Relaxed crystal structures

Sr2SiS4 (P21), relaxed in r2SCAN+rVV10:
{"group": "P2_1", "cell": {"a": 6.549, "b": 6.619, "c": 8.222, "beta": 108.43}, "sites": [["Sr", "2a", 0.2223, 0.0008, 0.428], ["Sr", "2a", 0.2849, 0, 0.952], ["Si", "2a", 0.2811, 0.4891, 0.2043], ["S", "2a", 0.0837, 0.4823, 0.3657], ["S", "2a", 0.1145, 0.4787, 0.9374], ["S", "2a", 0.4864, 0.7439, 0.2621], ["S", "2a", 0.4995, 0.7444, 0.7333]]}

Sr2SiSe4 (P21), relaxed in r2SCAN+rVV10:
{"group": "P2_1", "cell": {"a": 6.857, "b": 7.034, "c": 8.454, "beta": 108.18}, "sites": [["Sr", "2a", 0.2346, 0.0122, 0.4317], ["Sr", "2a", 0.2803, 0.005, 0.9485], ["Si", "2a", 0.2778, 0.4761, 0.2004], ["Se", "2a", 0.0838, 0.4557, 0.3741], ["Se", "2a", 0.1037, 0.4466, 0.926], ["Se", "2a", 0.4758, 0.741, 0.255], ["Se", "2a", 0.4846, 0.7395, 0.7332]]}

BaSrSiSe4 (P21), relaxed in r2SCAN+rVV10:
{"group": "P2_1", "cell": {"a": 6.904, "b": 7.006, "c": 8.823, "beta": 108.45}, "sites": [["Ba", "2a", 0.224, 0.002, 0.4273], ["Sr", "2a", 0.2746, 0.0085, 0.9485], ["Si", "2a", 0.2883, 0.4931, 0.1971], ["Se", "2a", 0.0951, 0.4925, 0.3639], ["Se", "2a", 0.1093, 0.476, 0.9344], ["Se", "2a", 0.4945, 0.7523, 0.2488], ["Se", "2a", 0.4902, 0.7448, 0.7442]]}

SrCdSiS4 (Ama2), relaxed in r2SCAN+rVV10:
{"group": "Ama2", "cell": {"a": 10.26, "b": 10.121, "c": 6.38}, "sites": [["Sr", "4a", 0, 0, 0], ["Cd", "4b", 0.25, 0.3304, 0.0587], ["Si", "4b", 0.25, 0.2172, 0.5126], ["S", "8c", 0.0826, 0.2237, 0.3135], ["S", "4b", 0.25, 0.0653, 0.7393], ["S", "4b", 0.25, 0.3982, 0.6888]]}

SrHgSiS4 (Ama2), relaxed in r2SCAN+rVV10:
{"group": "Ama2", "cell": {"a": 10.271, "b": 10.189, "c": 6.376}, "sites": [["Sr", "4a", 0, 0, 0], ["Hg", "4b", 0.25, 0.3282, 0.0552], ["Si", "4b", 0.25, 0.2154, 0.5165], ["S", "8c", 0.0827, 0.2224, 0.3176], ["S", "4b", 0.25, 0.0662, 0.7451], ["S", "4b", 0.25, 0.3977, 0.6904]]}

Sr2SiSe3S (P21), relaxed in r2SCAN+rVV10:
{"group": "P2_1", "cell": {"a": 6.834, "b": 6.794, "c": 8.417, "beta": 108.08}, "sites": [["Sr", "2a", 0.2396, 0.005, 0.4337], ["Sr", "2a", 0.2786, -0.0007, 0.9484], ["Si", "2a", 0.2819, 0.4948, 0.201], ["Se", "2a", 0.0889, 0.4828, 0.3773], ["Se", "2a", 0.1099, 0.476, 0.9244], ["S", "2a", 0.4774, 0.7431, 0.2541], ["Se", "2a", 0.4916, 0.7408, 0.7355]]}

Sr2SiSe3S (P21), relaxed in r2SCAN:
{"group": "P2_1", "cell": {"a": 6.884, "b": 6.862, "c": 8.459, "beta": 107.95}, "sites": [["Sr", "2a", 0.242, 0.008, 0.4345], ["Sr", "2a", 0.2788, 0.002, 0.9488], ["Si", "2a", 0.2796, 0.4931, 0.2002], ["Se", "2a", 0.087, 0.4777, 0.3752], ["Se", "2a", 0.1083, 0.4692, 0.9257], ["S", "2a", 0.4709, 0.7415, 0.2519], ["Se", "2a", 0.4919, 0.7435, 0.7357]]}
